Relaxed structures from a DFT study of the reaction O-Si(nPr)(OMe)2* + H2O → O-Si(nPr)(OH)(OMe)* + MeOH (co-reactant's ligand exchange; following O-H* + Si(nPr)(OMe)3 → O-Si(nPr)(OMe)2* + MeOH; the grafted Si is bonded to one O of the surface) on amorphous SiO2 with 4.1 OH per nm²

They can include metastable forms and reference structures, such as a clean host or a free molecule. Learned potentials proposed many of the starting structures, and made any amorphous part.

A slab (C5H24O62Si30), relaxed in r2SCAN+rVV10 with the first 34 atoms held:
121
Lattice="12.0481 0 0 -0.1842 12.0409 0 0 0 27.5" pbc="T T F"
H 6.495 8.504 6
H 1.397 2.37 6.221
H 5.891 4.253 6.189
H 11.44 11.547 6.235
O 0.269 11.591 6.618
O 0.771 2.226 6.933
O 8.161 3.645 7.092
H 10.633 4.226 7.212
Si 6.606 3.958 7.436
Si 6.571 8.685 7.449
Si 0.771 0.764 7.654
O 7.192 10.182 7.743
H 2.94 4.14 7.884
Si 9.444 3.98 8.027
O 5.941 2.668 8.148
O 7.549 7.546 8.092
O 5.076 8.57 8.086
O 2.237 0.405 8.21
O 6.488 5.182 8.481
O 9.145 0.083 8.704
O 11.695 0.874 8.784
O 9.067 5.368 8.81
O 3.884 10.753 8.875
O 9.703 2.679 8.951
Si 7.654 6.183 8.968
Si 7.948 10.878 9
Si 3.326 0.06 9.347
Si 10.2 1.178 9.301
Si 4.285 9.267 9.312
O 8.806 9.659 9.647
O 2.968 8.441 9.835
O 6.863 11.426 10.101
O 5.329 9.28 10.562
O 2.308 11.819 10.685
Si 3.019 4.294 9.329
O 3.01 5.889 9.463
O 4.469 1.165 9.661
Si 5.368 2.514 9.67
O 4.389 3.748 9.988
O 1.813 3.582 10.15
O 7.319 6.415 10.537
Si 2.848 7.021 10.573
O 6.528 2.614 10.812
O 10.352 1.095 10.9
Si 9.195 9.468 11.215
O 1.403 6.788 11.276
O 11.729 3.282 11.538
O 10.682 9.986 11.503
O 4.13 7.032 11.58
Si 1.295 3.31 11.662
O 8.998 7.955 11.71
Si 7.109 11.491 11.705
O 9.042 3.184 11.763
Si 10.451 2.369 11.905
Si 4.961 8.402 11.911
O 7.972 0.86 12.042
Si 7.613 2.433 12.009
Si 7.654 7.078 11.967
Si 2.003 0.277 12.139
O 8.176 10.357 12.102
O 1.939 1.913 12.223
O 0.329 11.778 12.37
O 6.406 7.996 12.49
O 1.696 4.571 12.636
Si 1.175 6.121 12.742
O 5.865 11.332 12.727
O 3.972 9.264 12.85
Si 11.422 10.567 12.814
O 7.939 6.051 13.175
O 2.754 11.626 13.275
O 10.724 1.834 13.393
O 11.718 6.13 13.354
O 0.23 9.316 13.374
O 7.144 2.763 13.521
O 1.968 7.17 13.712
O 10.358 11.225 13.871
Si 3.37 10.278 13.958
Si 1.172 8.445 14.373
Si 5.956 11.288 14.379
Si 10.323 0.698 14.468
H 8.018 10.416 14.519
Si 8.251 6.469 14.731
O 9.714 7.2 14.741
O 8.781 0.977 14.849
H 2.048 2.469 14.848
Si 7.401 1.869 14.882
Si 11.197 6.584 14.852
O 2.287 9.492 14.886
O 7.129 10.267 14.862
O 4.569 10.698 14.938
O 6.251 0.737 14.954
H 7.035 8.34 15.14
H 2.18 4.153 15.386
O 7.119 7.403 15.372
O 0.158 7.743 15.428
O 8.377 5.121 15.637
O 11.291 0.835 15.74
C 1.909 3.145 15.695
O 11.091 5.314 15.844
H 11.731 4.559 15.898
H 9.303 4.972 15.916
O 0.536 3.16 16.111
H 7.555 3.73 16.057
O 7.299 2.791 16.178
H 2.551 2.839 16.523
H 2.499 0.253 16.579
H 0.885 11.251 16.774
Si 11.874 1.865 16.87
H 9.749 2.945 17.255
C 1.525 11.984 17.27
O 0.953 1.066 17.714
C 10.523 2.537 17.919
H 1.986 11.524 18.142
H 10.035 1.694 18.42
H 11.456 4.417 18.438
C 10.941 3.596 18.946
H 9.026 4.604 19.032
H 11.666 3.163 19.642
C 9.748 4.148 19.714
H 9.23 3.354 20.256
H 10.053 4.907 20.437

A slab (C5H24O62Si30), relaxed in r2SCAN+rVV10 with the first 34 atoms held:
121
Lattice="12.0481 0 0 -0.1842 12.0409 0 0 0 27.5" pbc="T T F"
H 6.495 8.504 6
H 1.397 2.37 6.221
H 5.891 4.253 6.189
H 11.44 11.547 6.235
O 0.269 11.591 6.618
O 0.771 2.226 6.933
O 8.161 3.645 7.092
H 10.633 4.226 7.212
Si 6.606 3.958 7.436
Si 6.571 8.685 7.449
Si 0.771 0.764 7.654
O 7.192 10.182 7.743
H 2.94 4.14 7.884
Si 9.444 3.98 8.027
O 5.941 2.668 8.148
O 7.549 7.546 8.092
O 5.076 8.57 8.086
O 2.237 0.405 8.21
O 6.488 5.182 8.481
O 9.145 0.083 8.704
O 11.695 0.874 8.784
O 9.067 5.368 8.81
O 3.884 10.753 8.875
O 9.703 2.679 8.951
Si 7.654 6.183 8.968
Si 7.948 10.878 9
Si 3.326 0.06 9.347
Si 10.2 1.178 9.301
Si 4.285 9.267 9.312
O 8.806 9.659 9.647
O 2.968 8.441 9.835
O 6.863 11.426 10.101
O 5.329 9.28 10.562
O 2.308 11.819 10.685
Si 3.019 4.294 9.329
O 3.009 5.889 9.463
O 4.469 1.165 9.661
Si 5.368 2.514 9.67
O 4.389 3.749 9.988
O 1.813 3.582 10.15
O 7.319 6.415 10.537
Si 2.848 7.021 10.573
O 6.528 2.615 10.812
O 10.352 1.095 10.9
Si 9.195 9.468 11.215
O 1.403 6.787 11.277
O 11.729 3.282 11.538
O 10.683 9.986 11.502
O 4.13 7.031 11.579
Si 1.296 3.31 11.662
O 8.999 7.955 11.71
Si 7.109 11.491 11.705
O 9.041 3.184 11.763
Si 10.451 2.369 11.904
Si 4.962 8.401 11.911
O 7.972 0.86 12.042
Si 7.613 2.433 12.009
Si 7.655 7.077 11.967
Si 2.004 0.277 12.14
O 8.177 10.357 12.102
O 1.94 1.913 12.223
O 0.33 11.778 12.371
O 6.407 7.995 12.489
O 1.696 4.57 12.636
Si 1.175 6.12 12.744
O 5.865 11.331 12.727
O 3.972 9.263 12.849
Si 11.423 10.567 12.814
O 7.941 6.05 13.173
O 2.755 11.625 13.275
O 10.724 1.834 13.393
O 11.719 6.13 13.356
O 0.231 9.315 13.373
O 7.145 2.762 13.522
O 1.968 7.169 13.714
O 10.358 11.224 13.87
Si 3.37 10.277 13.957
Si 1.172 8.445 14.374
Si 5.957 11.287 14.379
Si 10.323 0.698 14.468
H 8.019 10.416 14.517
Si 8.251 6.469 14.73
O 9.714 7.2 14.741
O 8.782 0.975 14.849
H 2.078 2.53 14.832
Si 7.403 1.868 14.882
Si 11.197 6.585 14.853
O 2.288 9.492 14.886
O 7.13 10.265 14.86
O 4.569 10.697 14.938
O 6.252 0.736 14.954
H 7.035 8.342 15.137
H 2.189 4.193 15.435
O 7.118 7.404 15.367
O 0.158 7.744 15.429
O 8.377 5.122 15.637
O 11.293 0.835 15.739
C 1.92 3.171 15.702
O 11.092 5.316 15.847
H 11.729 4.558 15.893
H 9.301 4.974 15.917
O 0.54 3.16 16.094
H 7.556 3.727 16.06
O 7.301 2.789 16.18
H 2.503 0.281 16.528
H 2.551 2.84 16.528
H 0.913 11.256 16.756
Si 11.886 1.867 16.862
C 1.551 12 17.238
H 9.779 2.973 17.264
O 0.97 1.069 17.699
C 10.546 2.542 17.922
H 2.04 11.547 18.099
H 10.044 1.7 18.413
H 11.527 4.39 18.467
C 10.985 3.579 18.963
H 9.103 4.648 19.046
H 11.692 3.118 19.659
C 9.802 4.157 19.728
H 9.253 3.371 20.25
H 10.124 4.892 20.467

A slab (C5H24O62Si30), relaxed in r2SCAN+rVV10 with the first 34 atoms held:
121
Lattice="12.0481 0 0 -0.1842 12.0409 0 0 0 27.5" pbc="T T F"
H 6.495 8.504 6
H 1.397 2.37 6.221
H 5.891 4.253 6.189
H 11.44 11.547 6.236
O 0.269 11.59 6.618
O 0.771 2.226 6.933
O 8.161 3.645 7.092
H 10.634 4.226 7.212
Si 6.606 3.958 7.436
Si 6.571 8.685 7.449
Si 0.771 0.764 7.654
O 7.192 10.182 7.744
H 2.94 4.14 7.884
Si 9.444 3.98 8.027
O 5.941 2.668 8.148
O 7.549 7.546 8.092
O 5.076 8.57 8.086
O 2.237 0.405 8.21
O 6.488 5.182 8.481
O 9.145 0.083 8.704
O 11.695 0.874 8.784
O 9.067 5.368 8.81
O 3.884 10.753 8.875
O 9.703 2.679 8.951
Si 7.654 6.183 8.968
Si 7.948 10.878 9
Si 3.326 0.06 9.346
Si 10.2 1.178 9.301
Si 4.285 9.267 9.312
O 8.806 9.659 9.647
O 2.968 8.441 9.835
O 6.863 11.426 10.101
O 5.329 9.28 10.562
O 2.308 11.819 10.685
Si 3.018 4.294 9.33
O 3.008 5.889 9.464
O 4.469 1.166 9.661
Si 5.367 2.514 9.67
O 4.388 3.749 9.988
O 1.813 3.581 10.15
O 7.319 6.416 10.536
Si 2.848 7.021 10.574
O 6.529 2.617 10.811
O 10.354 1.096 10.901
Si 9.195 9.468 11.215
O 1.403 6.787 11.28
O 11.73 3.283 11.541
O 10.684 9.985 11.501
O 4.13 7.031 11.58
Si 1.297 3.31 11.663
O 8.999 7.955 11.71
Si 7.11 11.492 11.705
O 9.043 3.184 11.764
Si 10.452 2.369 11.906
Si 4.962 8.401 11.911
O 7.973 0.861 12.039
Si 7.614 2.434 12.008
Si 7.655 7.078 11.966
Si 2.005 0.277 12.14
O 8.178 10.358 12.102
O 1.94 1.912 12.223
O 0.331 11.776 12.372
O 6.407 7.996 12.489
O 1.701 4.57 12.637
Si 1.178 6.118 12.747
O 5.867 11.334 12.729
Si 11.425 10.565 12.813
O 3.973 9.264 12.85
O 7.941 6.049 13.171
O 2.757 11.625 13.275
O 10.724 1.832 13.394
O 11.723 6.123 13.363
O 0.232 9.313 13.372
O 7.143 2.762 13.52
O 1.971 7.169 13.714
O 10.36 11.222 13.869
Si 3.371 10.277 13.958
Si 1.173 8.444 14.375
Si 5.957 11.29 14.381
Si 10.321 0.695 14.466
H 8.021 10.423 14.524
Si 8.254 6.468 14.728
O 9.717 7.197 14.74
O 8.776 0.967 14.839
Si 7.402 1.867 14.879
H 1.969 2.391 14.893
Si 11.2 6.581 14.86
O 2.288 9.493 14.886
O 7.132 10.271 14.864
O 4.57 10.697 14.938
O 6.247 0.74 14.957
H 7.039 8.342 15.136
H 2.15 4.087 15.375
O 7.121 7.404 15.366
O 0.16 7.743 15.43
O 8.379 5.119 15.631
O 11.281 0.833 15.742
C 1.869 3.094 15.723
H 11.724 4.564 15.939
H 9.304 4.977 15.916
O 11.088 5.319 15.859
H 7.573 3.726 16.053
O 7.314 2.788 16.177
O 0.511 3.149 16.185
H 2.531 2.799 16.538
H 0.825 11.248 16.716
H 2.516 0.155 16.754
Si 11.842 1.838 16.906
C 1.447 11.906 17.328
H 9.868 3.167 17.4
H 9.136 0.797 17.722
O 0.906 1.016 17.747
C 10.485 2.465 17.974
H 1.767 11.366 18.218
C 9.591 1.356 18.546
H 10.926 3.053 18.787
H 7.847 2.584 18.889
H 10.207 0.642 19.101
C 8.493 1.905 19.447
H 7.872 1.103 19.848
H 8.92 2.454 20.289

A slab (C5H24O62Si30), relaxed in r2SCAN+rVV10 with the first 34 atoms held:
121
Lattice="12.0481 0 0 -0.1842 12.0409 0 0 0 27.5" pbc="T T F"
H 6.495 8.504 6
H 1.397 2.37 6.221
H 5.891 4.253 6.189
H 11.44 11.547 6.235
O 0.269 11.591 6.618
O 0.771 2.226 6.933
O 8.161 3.645 7.092
H 10.633 4.226 7.212
Si 6.606 3.958 7.436
Si 6.571 8.685 7.449
Si 0.771 0.764 7.654
O 7.192 10.182 7.743
H 2.94 4.14 7.884
Si 9.444 3.98 8.027
O 5.941 2.668 8.148
O 7.549 7.546 8.092
O 5.076 8.57 8.086
O 2.237 0.405 8.21
O 6.488 5.182 8.481
O 9.145 0.083 8.704
O 11.695 0.874 8.784
O 9.067 5.368 8.81
O 3.884 10.753 8.875
O 9.703 2.679 8.951
Si 7.654 6.183 8.968
Si 7.948 10.878 9
Si 3.326 0.06 9.347
Si 10.2 1.178 9.301
Si 4.285 9.267 9.312
O 8.806 9.659 9.647
O 2.968 8.441 9.835
O 6.863 11.426 10.101
O 5.329 9.28 10.562
O 2.308 11.819 10.685
Si 3.018 4.294 9.329
O 3.006 5.889 9.465
O 4.469 1.166 9.661
Si 5.367 2.514 9.67
O 4.389 3.75 9.987
O 1.814 3.579 10.15
O 7.318 6.415 10.536
Si 2.846 7.022 10.575
O 6.528 2.617 10.812
O 10.353 1.096 10.9
Si 9.195 9.468 11.215
O 1.402 6.788 11.282
O 11.73 3.284 11.539
O 10.684 9.984 11.501
O 4.13 7.032 11.58
Si 1.297 3.31 11.662
O 8.998 7.955 11.709
Si 7.11 11.492 11.705
O 9.043 3.185 11.763
Si 10.452 2.37 11.904
Si 4.962 8.402 11.911
O 7.973 0.862 12.039
Si 7.614 2.435 12.008
Si 7.654 7.078 11.966
Si 2.005 0.276 12.14
O 8.178 10.359 12.102
O 1.94 1.912 12.223
O 0.331 11.775 12.371
O 6.407 7.997 12.489
O 1.701 4.569 12.636
Si 1.178 6.117 12.749
O 5.867 11.334 12.729
Si 11.426 10.564 12.813
O 3.973 9.264 12.85
O 7.94 6.05 13.172
O 2.756 11.625 13.276
O 10.726 1.833 13.392
O 11.724 6.12 13.368
O 0.233 9.312 13.373
O 7.145 2.762 13.521
O 1.971 7.168 13.716
O 10.362 11.222 13.87
Si 3.371 10.277 13.959
Si 1.174 8.443 14.376
Si 5.957 11.29 14.381
Si 10.323 0.696 14.464
H 8.02 10.42 14.514
Si 8.252 6.472 14.728
O 9.716 7.199 14.738
O 8.778 0.967 14.838
Si 7.405 1.867 14.879
H 1.918 2.467 14.854
Si 11.198 6.582 14.862
O 2.289 9.492 14.887
O 7.133 10.271 14.863
O 4.57 10.698 14.939
O 6.25 0.739 14.958
H 7.041 8.349 15.135
H 2.124 4.131 15.431
O 7.121 7.411 15.363
O 0.16 7.743 15.432
O 8.374 5.125 15.634
O 11.283 0.837 15.74
C 1.843 3.12 15.726
H 9.298 4.984 15.923
O 11.08 5.323 15.865
H 11.71 4.565 15.958
H 7.572 3.727 16.054
O 7.322 2.787 16.179
O 0.495 3.158 16.219
H 2.521 2.775 16.508
H 2.446 0.178 16.573
H 0.809 11.204 16.74
Si 11.842 1.827 16.918
C 1.465 11.908 17.256
H 9.856 3.124 17.44
H 9.157 0.737 17.715
O 0.92 0.994 17.731
C 10.481 2.418 18.002
H 1.916 11.413 18.114
C 9.599 1.288 18.551
H 10.915 2.996 18.827
H 7.838 2.49 18.902
H 10.221 0.573 19.098
C 8.489 1.809 19.453
H 7.875 0.993 19.838
H 8.902 2.35 20.308

A slab (C5H26O63Si30), relaxed in r2SCAN+rVV10 with the first 34 atoms held:
124
Lattice="12.0481 0 0 -0.1842 12.0409 0 0 0 27.5" pbc="T T F"
H 6.495 8.504 6
H 1.397 2.37 6.221
H 5.891 4.253 6.189
H 11.44 11.547 6.235
O 0.269 11.591 6.618
O 0.771 2.226 6.933
O 8.161 3.645 7.092
H 10.633 4.226 7.212
Si 6.606 3.958 7.436
Si 6.571 8.685 7.449
Si 0.771 0.764 7.654
O 7.192 10.182 7.743
H 2.94 4.14 7.884
Si 9.444 3.98 8.027
O 5.941 2.668 8.148
O 7.549 7.546 8.092
O 5.076 8.57 8.086
O 2.237 0.405 8.21
O 6.488 5.182 8.481
O 9.145 0.083 8.704
O 11.695 0.874 8.784
O 9.067 5.368 8.81
O 3.884 10.753 8.875
O 9.703 2.679 8.951
Si 7.654 6.183 8.968
Si 7.948 10.878 9
Si 3.326 0.06 9.347
Si 10.2 1.178 9.301
Si 4.285 9.267 9.312
O 8.806 9.659 9.647
O 2.968 8.441 9.835
O 6.863 11.426 10.101
O 5.329 9.28 10.562
O 2.308 11.819 10.685
Si 3.011 4.291 9.327
O 2.994 5.887 9.453
O 4.468 1.167 9.66
Si 5.361 2.518 9.666
O 4.384 3.754 9.985
O 1.812 3.568 10.147
O 7.342 6.412 10.544
Si 2.843 7.017 10.565
O 6.52 2.627 10.808
O 10.348 1.097 10.901
Si 9.194 9.481 11.222
O 1.394 6.786 11.263
O 11.734 3.276 11.541
O 10.673 10.015 11.531
O 4.131 7.017 11.564
O 9.034 3.197 11.742
Si 1.302 3.299 11.663
O 9.005 7.969 11.725
Si 7.104 11.498 11.702
Si 10.442 2.38 11.893
Si 4.96 8.388 11.902
O 7.96 0.871 12.035
Si 7.609 2.445 11.997
Si 7.666 7.081 11.978
Si 2.017 0.271 12.148
O 8.173 10.37 12.105
O 1.953 1.908 12.23
O 0.342 11.778 12.392
O 6.405 7.991 12.477
O 1.706 4.568 12.624
Si 1.168 6.112 12.726
O 5.851 11.338 12.713
O 3.964 9.239 12.841
Si 11.427 10.578 12.845
O 7.953 6.075 13.204
O 11.71 6.104 13.338
O 2.779 11.606 13.263
O 10.681 1.855 13.389
O 0.206 9.308 13.403
O 7.144 2.774 13.514
O 1.956 7.159 13.699
O 10.392 11.254 13.926
Si 3.366 10.251 13.952
Si 1.157 8.424 14.383
Si 5.938 11.305 14.361
Si 10.297 0.735 14.476
H 8.055 10.628 14.614
O 8.729 0.917 14.814
Si 8.195 6.508 14.773
O 6.188 0.766 14.927
Si 7.384 1.854 14.856
H 2.817 2.773 14.871
Si 11.253 6.468 14.881
O 9.744 7 14.904
O 2.287 9.465 14.883
O 7.163 10.358 14.861
O 4.582 10.657 14.924
H 7.197 8.574 15.033
H 2.32 4.416 15.325
O 7.192 7.64 15.293
O 0.162 7.69 15.433
O 0.888 2.969 15.628
C 2.271 3.366 15.606
H 11.972 4.389 15.628
O 7.969 5.206 15.7
O 11.162 1.019 15.798
O 11.387 5.157 15.825
H 7.4 3.737 15.951
O 1.638 0.465 16.174
O 7.358 2.772 16.162
H 3.682 0.655 16.436
Si 0.49 1.577 16.451
H 8.516 5.119 16.528
H 2.735 3.248 16.589
C 2.816 0.22 16.937
H 2.774 11.184 17.014
H 10.273 4.573 17.162
H 9.19 3.536 17.552
O 9.471 4.448 17.701
H 2.737 0.637 17.945
H -0.09 11.173 18.039
C 0.178 1.963 18.236
H 11.752 2.951 18.277
H 10.378 0.87 18.458
H 1.13 2.081 18.767
C 11.345 0.934 18.964
C 11.787 11.588 19.036
H 11.142 10.893 19.575
H 0.701 11.618 19.553
H 11.139 1.295 19.976

A slab (C5H26O63Si30), relaxed in r2SCAN+rVV10 with the first 34 atoms held:
124
Lattice="12.0481 0 0 -0.1842 12.0409 0 0 0 27.5" pbc="T T F"
H 6.495 8.504 6
H 1.397 2.37 6.221
H 5.891 4.253 6.189
H 11.44 11.547 6.235
O 0.269 11.591 6.618
O 0.771 2.226 6.933
O 8.161 3.645 7.092
H 10.633 4.226 7.212
Si 6.606 3.958 7.436
Si 6.571 8.685 7.449
Si 0.771 0.764 7.654
O 7.192 10.182 7.743
H 2.94 4.14 7.884
Si 9.444 3.98 8.027
O 5.941 2.668 8.148
O 7.549 7.546 8.092
O 5.076 8.57 8.086
O 2.237 0.405 8.21
O 6.488 5.182 8.481
O 9.145 0.083 8.704
O 11.695 0.874 8.784
O 9.067 5.368 8.81
O 3.884 10.753 8.875
O 9.703 2.679 8.951
Si 7.654 6.183 8.968
Si 7.948 10.878 9
Si 3.326 0.06 9.347
Si 10.2 1.178 9.301
Si 4.285 9.267 9.312
O 8.806 9.659 9.647
O 2.968 8.441 9.835
O 6.863 11.426 10.101
O 5.329 9.28 10.562
O 2.308 11.819 10.685
Si 3.014 4.291 9.326
O 3.005 5.886 9.454
O 4.469 1.166 9.66
Si 5.363 2.516 9.667
O 4.385 3.75 9.987
O 1.81 3.568 10.141
O 7.342 6.409 10.545
Si 2.846 7.017 10.564
O 6.523 2.627 10.81
O 10.351 1.094 10.901
Si 9.189 9.48 11.222
O 1.394 6.783 11.255
O 11.735 3.274 11.539
O 10.669 10.012 11.527
O 4.128 7.023 11.57
O 9.041 3.194 11.738
Si 1.302 3.298 11.657
O 9.006 7.967 11.725
Si 7.1 11.497 11.705
Si 10.446 2.375 11.895
Si 4.961 8.392 11.906
O 7.961 0.87 12.036
Si 7.615 2.445 11.996
Si 7.666 7.079 11.979
Si 2.011 0.271 12.144
O 8.166 10.366 12.104
O 1.951 1.907 12.223
O 0.336 11.777 12.384
O 6.406 7.99 12.476
O 1.711 4.566 12.615
Si 1.171 6.108 12.717
O 5.846 11.349 12.719
Si 11.426 10.573 12.839
O 3.976 9.248 12.852
O 7.954 6.078 13.208
O 11.714 6.098 13.329
O 2.765 11.605 13.262
O 10.687 1.851 13.392
O 0.209 9.303 13.394
O 7.166 2.781 13.516
O 1.961 7.156 13.688
O 10.399 11.245 13.926
Si 3.364 10.259 13.955
Si 1.16 8.416 14.372
Si 5.926 11.33 14.37
Si 10.313 0.726 14.48
H 2.81 2.798 14.672
H 8.042 10.696 14.693
O 8.744 0.906 14.819
Si 8.192 6.52 14.774
O 6.199 0.789 14.928
Si 7.408 1.86 14.857
Si 11.265 6.451 14.877
O 9.754 6.97 14.917
O 2.284 9.462 14.876
O 7.149 10.381 14.874
O 4.565 10.69 14.934
H 7.223 8.613 15.01
H 2.371 4.383 15.349
O 7.215 7.68 15.276
O 0.167 7.682 15.424
C 2.332 3.305 15.508
O 0.945 2.914 15.582
H -0.037 4.377 15.6
O 7.924 5.24 15.719
O 11.192 0.989 15.797
O 11.42 5.134 15.812
H 7.413 3.75 15.943
O 7.417 2.785 16.158
O 1.741 0.552 16.343
H 2.862 3.059 16.428
Si 0.498 1.593 16.473
H 8.483 5.152 16.538
H 2.819 11.149 17.046
H 10.261 4.557 17.136
H 1.099 10.742 17.182
C 1.833 11.547 17.272
H 9.135 3.555 17.496
O 9.459 4.447 17.679
C 0.122 2.04 18.225
H 11.236 2.611 18.253
H 1.829 11.923 18.299
H 1.396 3.776 18.381
H 11.959 1.12 18.785
H 2.173 2.293 18.889
C 1.226 2.842 18.927
C 0.878 3.162 20.374
H -0.046 3.743 20.429
H 0.727 2.246 20.949
H 1.668 3.738 20.859

A slab (C5H26O63Si30), relaxed in r2SCAN+rVV10 with the first 34 atoms held:
124
Lattice="12.0481 0 0 -0.1842 12.0409 0 0 0 27.5" pbc="T T F"
H 6.495 8.504 6
H 1.397 2.37 6.221
H 5.891 4.253 6.189
H 11.44 11.547 6.235
O 0.269 11.591 6.618
O 0.771 2.226 6.933
O 8.161 3.645 7.092
H 10.633 4.226 7.212
Si 6.606 3.958 7.436
Si 6.571 8.685 7.449
Si 0.771 0.764 7.654
O 7.192 10.182 7.743
H 2.94 4.14 7.884
Si 9.444 3.98 8.027
O 5.941 2.668 8.148
O 7.549 7.546 8.092
O 5.076 8.57 8.086
O 2.237 0.405 8.21
O 6.488 5.182 8.481
O 9.145 0.083 8.704
O 11.695 0.874 8.784
O 9.067 5.368 8.81
O 3.884 10.753 8.875
O 9.703 2.679 8.951
Si 7.654 6.183 8.968
Si 7.948 10.878 9
Si 3.326 0.06 9.347
Si 10.2 1.178 9.301
Si 4.285 9.267 9.312
O 8.806 9.659 9.647
O 2.968 8.441 9.835
O 6.863 11.426 10.101
O 5.329 9.28 10.562
O 2.308 11.819 10.685
Si 3.019 4.294 9.33
O 3.007 5.89 9.464
O 4.469 1.166 9.661
Si 5.367 2.514 9.67
O 4.389 3.75 9.987
O 1.814 3.581 10.152
O 7.319 6.415 10.536
Si 2.847 7.021 10.575
O 6.528 2.616 10.812
O 10.353 1.096 10.9
Si 9.195 9.468 11.215
O 1.403 6.786 11.281
O 11.73 3.284 11.539
O 10.684 9.985 11.501
O 4.131 7.031 11.579
Si 1.297 3.31 11.664
O 8.999 7.955 11.709
Si 7.11 11.492 11.705
O 9.042 3.185 11.761
Si 10.451 2.371 11.903
Si 4.962 8.401 11.911
O 7.973 0.861 12.04
Si 7.614 2.435 12.009
Si 7.655 7.078 11.967
Si 2.005 0.277 12.14
O 8.178 10.358 12.102
O 1.94 1.912 12.224
O 0.331 11.777 12.371
O 6.407 7.996 12.489
O 1.7 4.569 12.64
Si 1.178 6.118 12.749
O 5.866 11.333 12.728
O 3.973 9.263 12.85
Si 11.424 10.565 12.813
O 7.941 6.049 13.172
O 2.756 11.626 13.275
O 10.723 1.835 13.391
O 11.723 6.124 13.366
O 0.233 9.314 13.373
O 7.146 2.763 13.522
O 1.971 7.17 13.715
O 10.359 11.223 13.869
Si 3.371 10.277 13.957
Si 1.173 8.445 14.375
Si 5.957 11.29 14.381
Si 10.321 0.697 14.463
H 8.022 10.426 14.53
Si 8.253 6.469 14.729
O 9.717 7.197 14.741
O 8.779 0.97 14.843
Si 7.403 1.868 14.882
H 2 2.439 14.897
Si 11.199 6.583 14.862
O 2.288 9.494 14.886
O 7.131 10.27 14.864
O 4.569 10.699 14.938
O 6.248 0.74 14.955
H 7.041 8.345 15.136
H 2.17 4.118 15.44
O 7.121 7.406 15.363
O 0.16 7.746 15.431
O 8.376 5.12 15.632
O 11.291 0.837 15.733
C 1.888 3.113 15.75
H 9.297 4.98 15.928
O 11.087 5.321 15.862
H 11.727 4.574 15.951
H 7.565 3.725 16.062
O 7.308 2.786 16.181
O 0.524 3.15 16.194
H 2.345 0.163 16.456
H 2.541 2.793 16.564
H 0.756 11.167 16.803
Si 11.837 1.844 16.9
C 1.443 11.903 17.224
H 9.85 3.133 17.417
O 0.914 0.993 17.726
H 9.164 0.752 17.765
C 10.491 2.448 17.986
H 1.987 11.453 18.053
C 9.633 1.319 18.576
H 10.936 3.038 18.795
H 7.89 2.532 18.978
H 10.278 0.622 19.119
C 8.558 1.853 19.511
H 0.873 1.497 19.605
H 7.954 1.043 19.924
H 9.01 2.396 20.344
O 0.582 1.961 20.403
H 1.139 1.625 21.108

A slab (C5H26O63Si30), relaxed in r2SCAN+rVV10 with the first 34 atoms held:
124
Lattice="12.0481 0 0 -0.1842 12.0409 0 0 0 27.5" pbc="T T F"
H 6.495 8.504 6
H 1.397 2.37 6.221
H 5.891 4.253 6.189
H 11.44 11.547 6.236
O 0.269 11.59 6.618
O 0.771 2.226 6.933
O 8.161 3.645 7.092
H 10.634 4.226 7.212
Si 6.606 3.958 7.436
Si 6.571 8.685 7.449
Si 0.771 0.764 7.654
O 7.192 10.182 7.744
H 2.94 4.14 7.884
Si 9.444 3.98 8.027
O 5.941 2.668 8.148
O 7.549 7.546 8.092
O 5.076 8.57 8.086
O 2.237 0.405 8.21
O 6.488 5.182 8.481
O 9.145 0.083 8.704
O 11.695 0.874 8.784
O 9.067 5.368 8.81
O 3.884 10.753 8.875
O 9.703 2.679 8.951
Si 7.654 6.183 8.968
Si 7.948 10.878 9
Si 3.326 0.06 9.346
Si 10.2 1.178 9.301
Si 4.285 9.267 9.312
O 8.806 9.659 9.647
O 2.968 8.441 9.835
O 6.863 11.426 10.101
O 5.329 9.28 10.562
O 2.308 11.819 10.685
Si 3.017 4.293 9.33
O 2.998 5.889 9.467
O 4.468 1.167 9.661
Si 5.367 2.516 9.672
O 4.389 3.752 9.985
O 1.814 3.578 10.152
O 7.319 6.415 10.536
Si 2.845 7.022 10.575
O 6.523 2.617 10.819
O 10.35 1.092 10.9
Si 9.197 9.468 11.214
O 1.401 6.797 11.287
O 11.727 3.279 11.532
O 10.686 9.983 11.502
O 4.128 7.031 11.579
Si 1.294 3.308 11.663
O 9 7.954 11.708
Si 7.111 11.491 11.706
O 9.039 3.186 11.755
Si 10.447 2.37 11.9
Si 4.965 8.398 11.909
O 7.969 0.862 12.042
Si 7.612 2.436 12.014
Si 7.656 7.077 11.964
Si 2.007 0.278 12.14
O 8.181 10.36 12.102
O 1.94 1.913 12.226
O 0.332 11.779 12.368
O 6.411 7.996 12.487
O 1.682 4.572 12.637
Si 1.166 6.118 12.747
O 5.87 11.326 12.732
Si 11.429 10.567 12.811
O 3.979 9.251 12.861
O 7.946 6.051 13.171
O 2.758 11.619 13.273
O 10.716 1.836 13.388
O 11.711 6.146 13.361
O 0.243 9.316 13.367
O 7.164 2.759 13.534
O 1.967 7.165 13.723
O 10.373 11.221 13.876
Si 3.375 10.276 13.96
Si 1.169 8.449 14.38
Si 5.963 11.286 14.383
Si 10.337 0.698 14.467
H 3.85 6.61 14.46
H 8.033 10.446 14.56
Si 8.246 6.475 14.724
O 9.703 7.215 14.748
O 8.791 0.948 14.849
Si 7.422 1.859 14.888
H 2.12 2.649 14.877
O 4.497 6.033 14.879
Si 11.186 6.594 14.861
O 2.296 9.485 14.889
O 7.137 10.261 14.866
O 4.575 10.694 14.94
O 6.264 0.733 14.961
H 5.237 6.605 15.124
H 7.073 8.378 15.134
O 7.098 7.428 15.336
O 0.149 7.755 15.431
H 2.175 4.298 15.531
O 8.351 5.144 15.65
O 11.316 0.856 15.725
C 1.926 3.262 15.759
H 11.715 4.573 15.919
H 9.273 4.991 15.936
O 11.073 5.327 15.85
O 0.534 3.197 16.122
H 7.551 3.72 16.067
O 7.358 2.769 16.195
H 2.577 0.33 16.54
H 2.547 2.927 16.59
H 0.965 11.31 16.643
Si 11.904 1.878 16.864
C 1.588 12.019 17.194
H 9.909 3.154 17.389
O 0.999 1.07 17.678
H 9.252 0.771 17.758
C 10.557 2.479 17.961
H 2.031 11.513 18.05
C 9.704 1.355 18.565
H 10.999 3.091 18.756
H 7.932 2.542 18.914
H 10.348 0.668 19.122
C 8.605 1.891 19.473
H 8.012 1.08 19.899
H 9.029 2.466 20.299
